Relaxed structures from a DFT study of Al-V divacancy in Al3V (I4/mmm)

They can include metastable forms and reference structures, such as a clean host or a free molecule. Learned potentials proposed many of the starting structures, and made any amorphous part.

A periodic cell (Al80V26), relaxed in r2SCAN:
106
Lattice="0 -11.2342 0 -11.2342 0 0 5.6171 -5.6171 -12.3617" pbc="T T T"
V 1.872 -9.359 -12.358
V 5.615 -5.616 -12.358
V -5.614 -13.098 -12.348
Al -3.743 -11.235 -12.35
V -5.618 -9.36 -12.348
V -1.88 -9.364 -12.348
Al -5.62 -14.976 -10.301
Al -1.87 -14.974 -10.299
Al 1.869 -14.975 -10.313
Al -3.749 -13.108 -10.288
Al -0.004 -13.108 -10.299
Al 3.747 -13.109 -10.302
Al -5.62 -11.23 -10.29
Al -1.87 -11.229 -10.288
Al 1.868 -11.229 -10.301
Al -3.749 -9.358 -10.29
Al -0.003 -9.358 -10.301
Al 3.747 -9.357 -10.304
Al -5.621 -7.491 -10.303
Al -1.87 -7.492 -10.301
Al 1.868 -7.491 -10.314
Al -3.749 -5.612 -10.301
Al -0.003 -5.613 -10.313
Al 3.747 -5.612 -10.314
V -0.001 -14.978 -8.254
V 3.737 -14.981 -8.254
V 0.003 -7.481 -8.254
Al 1.874 -5.618 -8.252
V -3.745 -14.977 -8.245
Al -5.617 -13.105 -8.211
Al -1.885 -13.093 -8.205
Al 1.871 -13.103 -8.239
V -7.49 -11.229 -8.233
V -3.753 -11.226 -8.193
V -0.002 -11.233 -8.245
Al -5.612 -9.367 -8.177
Al -1.874 -9.361 -8.21
Al 1.865 -9.36 -8.237
V -7.485 -7.494 -8.237
V -3.75 -7.489 -8.233
Al -5.619 -5.61 -8.236
Al -1.876 -5.616 -8.239
Al -7.504 -13.112 -6.169
Al -0.003 -13.102 -6.176
Al 1.869 -11.24 -6.168
Al -7.514 -9.368 -6.198
Al 0.003 -9.36 -6.179
Al -5.61 -7.465 -6.197
Al -1.867 -7.475 -6.169
Al 1.875 -7.482 -6.176
Al -7.497 -5.619 -6.176
Al -3.739 -5.615 -6.168
Al 0.002 -5.614 -6.19
Al -5.619 -3.747 -6.179
Al -1.876 -3.741 -6.176
Al 1.869 -3.746 -6.19
Al -3.749 -13.081 -6.091
Al -5.604 -11.266 -6.139
Al -1.898 -11.231 -6.09
Al -3.712 -9.375 -6.137
V 1.869 -13.105 -4.12
Al -7.417 -11.188 -4.121
Al -0.02 -11.231 -4.12
V -9.346 -9.361 -4.121
V -1.804 -9.289 -4.12
Al -3.791 -7.562 -4.12
Al -7.431 -7.549 -4.12
Al 0.014 -7.474 -4.121
V -9.355 -5.624 -4.12
V -5.619 -5.633 -4.121
V -1.874 -5.614 -4.12
Al -7.506 -3.759 -4.12
Al 0.009 -3.754 -4.12
Al -3.749 -3.725 -4.122
V -5.69 -1.941 -4.121
V -1.824 -1.921 -4.12
Al -1.898 -11.23 -2.151
Al -3.748 -1.846 -2.151
Al -5.604 -11.266 -2.102
Al -9.365 -11.24 -2.073
Al -3.713 -9.375 -2.103
Al 0.003 -9.36 -2.062
Al -9.36 -7.482 -2.064
Al -1.868 -7.475 -2.072
Al -7.497 -5.619 -2.065
Al -3.739 -5.614 -2.073
Al 0.001 -5.613 -2.05
Al -5.619 -3.747 -2.062
Al -1.877 -3.741 -2.065
Al -7.504 -1.877 -2.072
Al -0.003 -1.868 -2.065
Al -7.515 -9.369 -2.042
Al -5.61 -7.465 -2.043
Al -9.365 -3.746 -2.05
Al -5.612 -9.366 -0.064
V -7.49 -11.229 -0.008
V -3.753 -11.226 -0.047
Al -9.369 -9.36 -0.004
Al -1.874 -9.362 -0.031
V -7.485 -7.494 -0.003
V -3.75 -7.488 -0.008
Al -5.618 -5.609 -0.005
Al -1.876 -5.615 -0.002
Al -9.363 -1.869 -0.002
Al -5.617 -1.87 -0.031
Al -1.885 -1.859 -0.036

A periodic cell (Al80V26), relaxed in r2SCAN:
106
Lattice="0 -11.2342 0 -11.2342 0 0 5.6171 -5.6171 -12.3617" pbc="T T T"
Al 3.748 -14.978 -12.358
V -5.61 -13.101 -12.352
Al 3.74 -11.234 -12.359
V -5.61 -9.368 -12.351
Al 3.748 -7.491 -12.358
V 1.871 -5.617 -12.357
V 5.615 -5.617 -12.356
Al -3.745 -11.234 -12.334
Al -5.618 -14.978 -10.284
Al -1.863 -14.968 -10.282
Al 1.873 -14.983 -10.3
Al -3.742 -13.129 -10.328
Al 0.013 -13.11 -10.299
Al 3.748 -13.115 -10.286
Al -5.645 -11.234 -10.324
Al -1.828 -11.234 -10.341
Al 1.88 -11.234 -10.313
Al 0.013 -9.357 -10.299
Al 3.748 -9.353 -10.286
Al -3.742 -9.339 -10.329
Al -5.617 -7.49 -10.283
Al -1.863 -7.5 -10.281
Al 1.873 -7.485 -10.3
Al -3.738 -5.617 -10.306
Al -0.005 -5.617 -10.301
Al 3.749 -5.617 -10.294
V -0.011 -14.97 -8.25
V 0.06 -11.234 -8.327
V -7.482 -14.972 -8.237
V -3.734 -14.95 -8.242
Al 1.872 -13.108 -8.233
Al -5.541 -13.035 -8.221
Al -1.921 -12.966 -8.214
V -7.471 -11.234 -8.242
Al -1.921 -9.502 -8.216
Al -5.541 -9.432 -8.22
Al 1.871 -9.359 -8.232
V -7.482 -7.496 -8.237
V -3.733 -7.517 -8.241
V -0.011 -7.497 -8.25
Al -5.61 -5.617 -8.225
Al -1.872 -5.616 -8.236
Al 1.867 -5.617 -8.227
Al -7.492 -13.105 -6.19
Al -0.149 -12.96 -6.208
Al 1.849 -11.234 -6.181
Al -0.15 -9.509 -6.207
Al -7.492 -9.363 -6.19
Al -5.602 -7.512 -6.187
Al -1.86 -7.51 -6.195
Al 1.822 -7.539 -6.184
Al -7.506 -5.617 -6.179
Al -3.736 -5.617 -6.172
Al -0.004 -5.617 -6.184
Al -5.602 -3.722 -6.188
Al -1.861 -3.724 -6.196
Al 1.822 -3.695 -6.184
Al -3.669 -13.072 -6.13
Al -5.629 -11.234 -6.138
Al -3.668 -9.396 -6.13
Al -3.67 -11.234 -4.191
V -5.616 -13.1 -4.117
V 1.857 -13.096 -4.114
Al -7.502 -11.235 -4.128
Al -0.076 -11.235 -4.142
V -5.616 -9.369 -4.117
V 1.856 -9.373 -4.115
V -1.886 -9.311 -4.074
Al -7.497 -7.499 -4.137
Al -3.751 -7.48 -4.124
Al -0.006 -7.498 -4.138
V -5.627 -5.618 -4.118
V -1.87 -5.617 -4.117
V 1.865 -5.617 -4.122
Al -3.751 -3.755 -4.124
Al -7.497 -3.736 -4.137
Al -0.006 -3.736 -4.138
V -1.886 -1.924 -4.075
Al -9.38 -11.234 -2.072
Al -5.606 -11.234 -2.068
Al -1.883 -11.234 -2.057
Al -7.496 -9.373 -2.063
Al -3.742 -9.36 -2.059
Al -0.009 -9.362 -2.062
Al -9.366 -7.492 -2.067
Al -5.62 -7.489 -2.064
Al -1.878 -7.483 -2.057
Al -7.497 -5.617 -2.071
Al -3.748 -5.617 -2.06
Al 0.003 -5.617 -2.067
Al -1.878 -3.751 -2.057
Al -9.366 -3.742 -2.067
Al -5.62 -3.745 -2.064
Al -7.496 -1.861 -2.063
Al -3.742 -1.874 -2.059
Al -0.009 -1.872 -2.062
V -7.49 -11.234 -0.004
Al -9.363 -9.368 0.001
Al -5.62 -9.361 0
V -7.496 -7.485 0
V -3.743 -7.493 -0.006
Al -5.609 -5.617 -0.005
V -7.496 -3.748 0
V -3.743 -3.741 -0.006
Al -9.363 -1.865 0.001
Al -5.621 -1.873 0

A periodic cell (Al80V26), relaxed in r2SCAN:
106
Lattice="0 -11.2342 0 -11.2342 0 0 5.6171 -5.6171 -12.3617" pbc="T T T"
V -1.871 -13.107 -12.354
Al -3.745 -11.234 -12.353
V -5.618 -9.361 -12.354
V -5.612 -13.101 -12.345
V -1.877 -9.366 -12.345
Al -5.621 -14.975 -10.302
Al -1.869 -14.975 -10.302
Al 1.872 -14.977 -10.312
Al -3.744 -13.107 -10.292
Al -0.003 -13.109 -10.302
Al 3.749 -13.11 -10.302
Al -5.618 -11.234 -10.292
Al -1.871 -11.234 -10.292
Al 1.873 -11.234 -10.302
Al -3.745 -9.36 -10.292
Al -0.004 -9.357 -10.302
Al 3.748 -9.358 -10.302
Al -5.62 -7.492 -10.302
Al -1.868 -7.493 -10.302
Al 1.873 -7.49 -10.312
Al -3.745 -5.617 -10.302
Al -0.001 -5.616 -10.312
Al 3.746 -5.617 -10.312
V -0.001 -14.978 -8.25
V 3.74 -14.983 -8.259
V 0.005 -7.484 -8.259
V 3.746 -7.49 -8.25
Al 1.873 -5.617 -8.252
V -3.738 -14.969 -8.229
Al -5.62 -13.109 -8.218
Al -1.875 -13.103 -8.195
Al 1.88 -13.104 -8.237
V -7.48 -11.227 -8.229
V -3.745 -11.234 -8.21
V -0.009 -11.24 -8.229
Al -5.614 -9.364 -8.195
Al -1.87 -9.359 -8.217
Al 1.866 -9.364 -8.237
V -3.751 -7.498 -8.229
Al -5.615 -5.61 -8.237
Al -1.874 -5.624 -8.237
Al -7.5 -13.113 -6.178
Al 0.028 -13.113 -6.202
Al 1.873 -11.234 -6.162
Al -7.517 -9.354 -6.202
Al 0.01 -9.355 -6.178
Al -5.624 -7.461 -6.203
Al -1.866 -7.479 -6.178
Al 1.873 -7.479 -6.18
Al -7.499 -5.617 -6.18
Al -3.744 -5.617 -6.162
Al 0.01 -5.616 -6.18
Al -5.624 -3.755 -6.178
Al -1.865 -3.772 -6.203
Al 1.872 -3.754 -6.18
Al -3.756 -13.101 -6.142
Al -5.612 -11.245 -6.142
Al -1.877 -11.223 -6.141
Al -3.734 -9.367 -6.141
V 1.856 -13.104 -4.121
Al -0.05 -11.283 -4.121
Al -7.439 -11.184 -4.121
V -3.747 -11.235 -4.121
V -9.346 -9.363 -4.121
V -1.833 -9.322 -4.121
Al -7.438 -7.54 -4.121
Al -3.794 -7.539 -4.121
Al 0.013 -7.476 -4.121
V -5.615 -5.633 -4.121
V -1.874 -5.6 -4.121
V 1.873 -5.617 -4.121
Al -7.502 -3.757 -4.121
Al -3.695 -3.694 -4.121
Al -0.051 -3.693 -4.121
V -5.656 -1.911 -4.121
Al -9.362 -11.234 -2.081
Al -5.612 -11.245 -2.101
Al -1.878 -11.223 -2.102
Al -3.734 -9.367 -2.102
Al 0.01 -9.355 -2.064
Al -9.361 -7.479 -2.063
Al -1.866 -7.479 -2.064
Al -7.499 -5.617 -2.063
Al -3.745 -5.617 -2.08
Al 0.01 -5.616 -2.063
Al -9.362 -3.754 -2.063
Al -5.623 -3.754 -2.064
Al -7.5 -1.878 -2.064
Al -3.756 -1.867 -2.101
Al -7.517 -9.354 -2.04
Al -5.624 -7.461 -2.04
Al -1.865 -3.772 -2.04
Al 0.028 -1.879 -2.04
V -7.48 -11.227 -0.013
V -3.745 -11.234 -0.032
Al -9.369 -9.364 -0.006
Al -5.614 -9.364 -0.047
Al -1.87 -9.359 -0.025
V -3.751 -7.498 -0.013
Al -5.615 -5.61 -0.006
Al -1.874 -5.624 -0.006
V -3.738 -3.735 -0.014
Al -9.355 -1.87 -0.006
Al -5.62 -1.875 -0.025
Al -1.875 -1.869 -0.047
V -0.009 -0.006 -0.013

A periodic cell (Al80V26), relaxed in r2SCAN:
106
Lattice="0 -11.2342 0 -11.2342 0 0 5.6171 -5.6171 -12.3617" pbc="T T T"
Al 0.002 -11.235 -12.353
V 5.616 -9.362 -12.358
Al -3.748 -7.481 -12.358
V -1.878 -13.1 -12.349
Al -3.75 -11.233 -12.329
V -1.876 -9.364 -12.349
Al -5.629 -14.986 -10.295
Al -1.873 -14.981 -10.286
Al 1.873 -14.979 -10.302
Al -3.747 -13.138 -10.318
Al -0.017 -13.123 -10.283
Al 3.744 -13.116 -10.289
Al -5.642 -11.231 -10.32
Al -1.858 -11.235 -10.318
Al 1.874 -11.233 -10.294
Al -0.015 -9.35 -10.281
Al 3.742 -9.353 -10.287
Al -3.743 -9.332 -10.311
Al -5.63 -7.487 -10.296
Al -1.872 -7.49 -10.285
Al 1.873 -7.495 -10.302
Al -3.745 -5.616 -10.31
Al -0.004 -5.615 -10.305
Al 3.738 -5.616 -10.304
V -3.76 -3.76 -8.255
V 0.004 -3.75 -8.252
V 3.746 -14.979 -8.246
Al -5.561 -13.066 -8.24
Al 1.876 -13.119 -8.23
Al -1.959 -13.049 -8.189
V -0.035 -11.257 -8.194
V -7.47 -11.237 -8.238
Al -5.564 -9.4 -8.234
Al -1.941 -9.431 -8.153
Al 1.869 -9.359 -8.221
V -3.754 -7.474 -8.249
V -0.006 -7.487 -8.239
V 3.743 -7.491 -8.247
Al -5.623 -5.622 -8.24
Al -1.872 -5.612 -8.245
Al 1.87 -5.622 -8.238
Al -7.486 -13.116 -6.187
Al -3.723 -13.096 -6.166
Al 0.006 -13.113 -6.181
V -1.835 -11.273 -6.18
Al -3.715 -9.393 -6.181
Al -0.011 -9.385 -6.196
Al -7.488 -9.349 -6.192
Al -5.601 -7.507 -6.181
Al -1.875 -7.468 -6.219
Al 1.861 -7.496 -6.169
Al -7.483 -5.625 -6.181
Al -3.758 -5.62 -6.169
Al 0.008 -5.621 -6.174
Al -1.872 -3.754 -6.213
Al -5.611 -3.735 -6.192
Al 1.875 -3.748 -6.181
Al -5.639 -11.232 -6.142
Al 1.88 -11.235 -6.149
V -1.85 -13.072 -4.167
Al -3.676 -11.166 -4.208
Al -0.059 -11.149 -4.172
V -5.621 -13.101 -4.123
Al -7.495 -11.236 -4.115
V -5.633 -9.353 -4.112
V -9.348 -9.348 -4.106
Al -7.486 -7.485 -4.122
Al -3.708 -7.543 -4.128
Al -0.041 -7.547 -4.121
V -9.363 -5.619 -4.115
V -5.617 -5.616 -4.114
V -1.871 -5.637 -4.123
Al -7.486 -3.743 -4.123
Al -3.749 -3.743 -4.141
Al 0.012 -3.75 -4.131
V -9.358 -1.878 -4.109
Al -9.361 -11.235 -2.075
Al -5.617 -11.235 -2.076
Al -7.492 -9.362 -2.051
Al -3.776 -9.364 -2.051
Al -9.356 -7.478 -2.066
Al -5.62 -7.478 -2.066
Al -7.491 -5.611 -2.057
Al -3.754 -5.615 -2.075
Al 0.009 -5.617 -2.072
Al -9.363 -3.746 -2.059
Al -5.612 -3.746 -2.059
Al -1.874 -3.748 -2.067
Al -7.493 -1.869 -2.056
Al -3.757 -1.858 -2.081
Al 0.015 -1.856 -2.078
Al -1.872 -11.25 -2.044
Al 0.031 -9.361 -2.043
Al -1.877 -7.465 -2.041
V -3.743 -11.231 -0.013
V -0.007 -11.229 -0.012
Al -9.357 -9.368 0
Al -5.626 -9.36 -0.004
Al -1.875 -9.358 -0.032
V -3.746 -7.489 -0.003
V -0.003 -7.488 0
Al -1.879 -5.612 0
V -3.747 -3.744 0
Al -5.619 -1.872 0
Al -1.873 -1.875 -0.008
V -7.487 -0.003 0

A periodic cell (Al80V26), relaxed in r2SCAN:
106
Lattice="0 -11.2342 0 -11.2342 0 0 5.6171 -5.6171 -12.3617" pbc="T T T"
V -1.879 -9.376 -12.351
V 1.88 -9.376 -12.351
V -5.617 -5.63 -12.359
V -5.617 -13.11 -12.349
V -5.617 -9.376 -12.346
Al -5.617 -14.993 -10.308
Al -1.868 -14.989 -10.302
Al 1.869 -14.989 -10.302
Al -3.744 -13.124 -10.299
Al 0.001 -13.121 -10.296
Al 3.745 -13.124 -10.299
Al -5.617 -11.245 -10.299
Al -1.868 -11.244 -10.295
Al 1.869 -11.244 -10.295
Al -3.748 -9.372 -10.302
Al 0 -9.376 -10.296
Al 3.749 -9.372 -10.302
Al -5.617 -7.504 -10.308
Al -1.872 -7.507 -10.304
Al 1.873 -7.507 -10.304
Al -3.748 -5.627 -10.309
Al 0.001 -5.628 -10.305
Al 3.749 -5.627 -10.309
V 0.001 -7.493 -8.254
V -3.737 -3.759 -8.253
V 0.001 -3.759 -8.258
V 3.738 -3.759 -8.253
Al -5.617 -13.139 -8.237
Al -1.878 -13.109 -8.21
Al 1.878 -13.109 -8.21
V -7.485 -11.241 -8.21
V -3.749 -11.241 -8.21
V 0 -11.247 -8.245
Al -5.617 -9.382 -8.204
Al -1.863 -9.378 -8.225
Al 1.864 -9.378 -8.225
V -7.478 -7.508 -8.223
V -3.755 -7.508 -8.223
Al -5.617 -5.617 -8.238
Al -1.877 -5.631 -8.241
Al 1.878 -5.631 -8.241
Al 0 -13.114 -6.172
Al -5.617 -11.346 -6.226
Al -7.527 -9.406 -6.175
Al -3.707 -9.406 -6.175
Al 0 -9.372 -6.178
Al -5.617 -7.469 -6.195
Al -1.874 -7.491 -6.172
Al 1.875 -7.491 -6.172
Al -7.493 -5.618 -6.171
Al -3.741 -5.618 -6.171
Al 0 -5.628 -6.193
Al -1.869 -3.756 -6.182
Al 1.87 -3.756 -6.182
Al -5.617 -3.743 -6.178
Al -7.51 -13.098 -6.103
Al -3.724 -13.098 -6.103
Al -1.888 -11.249 -6.099
Al 1.889 -11.249 -6.099
Al 0 -11.239 -4.121
Al -5.617 -9.837 -4.121
V -1.835 -9.318 -4.121
V 1.835 -9.318 -4.121
Al -7.462 -7.538 -4.121
Al -3.771 -7.538 -4.121
Al 0 -7.479 -4.121
V -9.357 -5.624 -4.121
V -5.617 -5.631 -4.121
V -1.877 -5.624 -4.121
Al 0 -3.776 -4.121
Al -7.494 -3.732 -4.121
Al -3.74 -3.731 -4.121
V -5.617 -1.928 -4.121
V -1.82 -1.929 -4.121
V 1.821 -1.93 -4.121
Al -9.345 -11.249 -2.143
Al -1.888 -11.249 -2.143
Al -7.527 -9.406 -2.067
Al -3.707 -9.407 -2.067
Al 0.001 -9.372 -2.064
Al -9.359 -7.491 -2.07
Al -1.874 -7.491 -2.071
Al -7.493 -5.618 -2.071
Al -3.741 -5.618 -2.071
Al -9.364 -3.757 -2.061
Al -1.869 -3.756 -2.061
Al -5.617 -3.743 -2.064
Al -7.51 -1.864 -2.139
Al -3.724 -1.863 -2.139
Al 0 -1.88 -2.07
Al -5.617 -11.346 -2.016
Al -5.617 -7.469 -2.047
Al 0 -5.628 -2.05
V -7.485 -11.241 -0.032
V -3.748 -11.241 -0.032
Al -9.37 -9.378 -0.017
Al -5.617 -9.382 -0.038
Al -1.863 -9.378 -0.018
V -7.478 -7.508 -0.019
V -3.755 -7.508 -0.019
Al -9.356 -5.631 -0.001
Al -5.617 -5.617 -0.004
Al -1.877 -5.631 -0.001
Al -9.356 -1.875 -0.032
Al -5.617 -1.905 -0.005
Al -1.878 -1.875 -0.032

A periodic cell (Al80V26), relaxed in r2SCAN:
106
Lattice="0 -11.2342 0 -11.2342 0 0 5.6171 -5.6171 -12.3617" pbc="T T T"
Al 0.001 -14.98 -12.356
Al 3.742 -11.228 -12.36
Al 3.758 -7.483 -12.354
Al 3.765 -14.975 -12.346
V -5.587 -13.081 -12.331
V -1.879 -13.088 -12.349
Al -3.731 -11.144 -12.293
Al -3.737 -7.552 -12.346
Al -5.608 -14.983 -10.294
Al -1.859 -14.982 -10.301
Al 1.883 -14.994 -10.307
Al -3.734 -13.115 -10.315
Al 0.004 -13.089 -10.313
Al 3.773 -13.082 -10.293
Al 1.882 -11.22 -10.307
Al -5.578 -11.126 -10.314
Al -1.855 -11.138 -10.341
Al 0.018 -9.332 -10.313
Al 3.755 -9.334 -10.295
Al -5.472 -7.619 -10.289
Al -1.993 -7.618 -10.294
Al 1.881 -7.471 -10.303
Al -0.035 -5.656 -10.309
Al 3.799 -5.657 -10.299
Al -3.734 -5.633 -10.3
Al -1.81 -13.113 -8.251
V 0.054 -11.219 -8.312
Al -1.854 -5.616 -8.251
V 0.016 -3.756 -8.255
V -3.729 -14.973 -8.247
Al -5.639 -13.127 -8.241
Al 1.873 -13.105 -8.245
V -7.484 -11.218 -8.235
Al -3.686 -11.178 -8.241
Al -5.622 -9.3 -8.231
Al -1.824 -9.312 -8.241
Al 1.873 -9.343 -8.231
V 0.021 -7.468 -8.241
V 3.734 -7.473 -8.226
V -3.73 -7.434 -8.17
Al -5.616 -5.616 -8.237
Al 1.878 -5.611 -8.241
V 3.738 -3.75 -8.241
Al -7.494 -13.097 -6.188
Al -3.637 -13.067 -6.167
Al -0.13 -12.961 -6.192
Al -5.626 -11.223 -6.167
Al 1.855 -11.223 -6.182
Al -0.13 -9.482 -6.188
Al -7.493 -9.348 -6.181
Al -5.6 -7.485 -6.169
Al -1.843 -7.471 -6.169
Al 1.833 -7.524 -6.173
Al -7.505 -5.606 -6.175
Al -3.731 -5.607 -6.174
Al 0.018 -5.607 -6.178
Al -5.593 -3.716 -6.189
Al -1.845 -3.735 -6.187
Al 1.832 -3.69 -6.183
Al -3.649 -9.343 -6.141
V -5.592 -13.076 -4.151
Al -3.654 -11.22 -4.189
V 1.864 -13.089 -4.121
Al -7.498 -11.227 -4.12
Al -0.063 -11.226 -4.136
V -5.599 -9.368 -4.133
V 1.864 -9.363 -4.108
V -1.873 -9.299 -4.072
Al -7.491 -7.488 -4.126
Al -3.739 -7.464 -4.109
Al 0.01 -7.483 -4.118
V -9.357 -5.608 -4.118
V -5.618 -5.607 -4.117
V -1.857 -5.607 -4.112
Al -7.486 -3.724 -4.136
Al -3.739 -3.747 -4.121
Al 0.006 -3.731 -4.128
V -1.877 -1.913 -4.087
Al -9.37 -11.242 -2.06
Al -5.596 -11.226 -2.077
Al -1.868 -11.226 -2.055
Al -7.495 -9.367 -2.06
Al -3.73 -9.356 -2.056
Al 0.01 -9.354 -2.055
Al -5.613 -7.485 -2.06
Al -7.484 -5.602 -2.065
Al -3.738 -5.61 -2.06
Al 0.012 -5.601 -2.053
Al -9.354 -3.74 -2.065
Al -5.605 -3.736 -2.071
Al -1.871 -3.743 -2.06
Al -7.482 -1.862 -2.065
Al -3.729 -1.86 -2.067
Al -0.003 -1.875 -2.06
Al -9.354 -7.468 -2.043
Al -1.864 -7.477 -2.049
V -3.736 -11.229 -0.002
Al -9.355 -9.37 0
V -3.735 -7.49 -0.004
Al -5.593 -5.611 -0.011
V -7.427 -3.745 -0.049
V -3.736 -3.729 -0.009
V -0.041 -3.749 -0.033
Al -5.611 -1.862 -0.003
V -11.217 -0.007 0.001
V -7.491 -0.008 -0.012
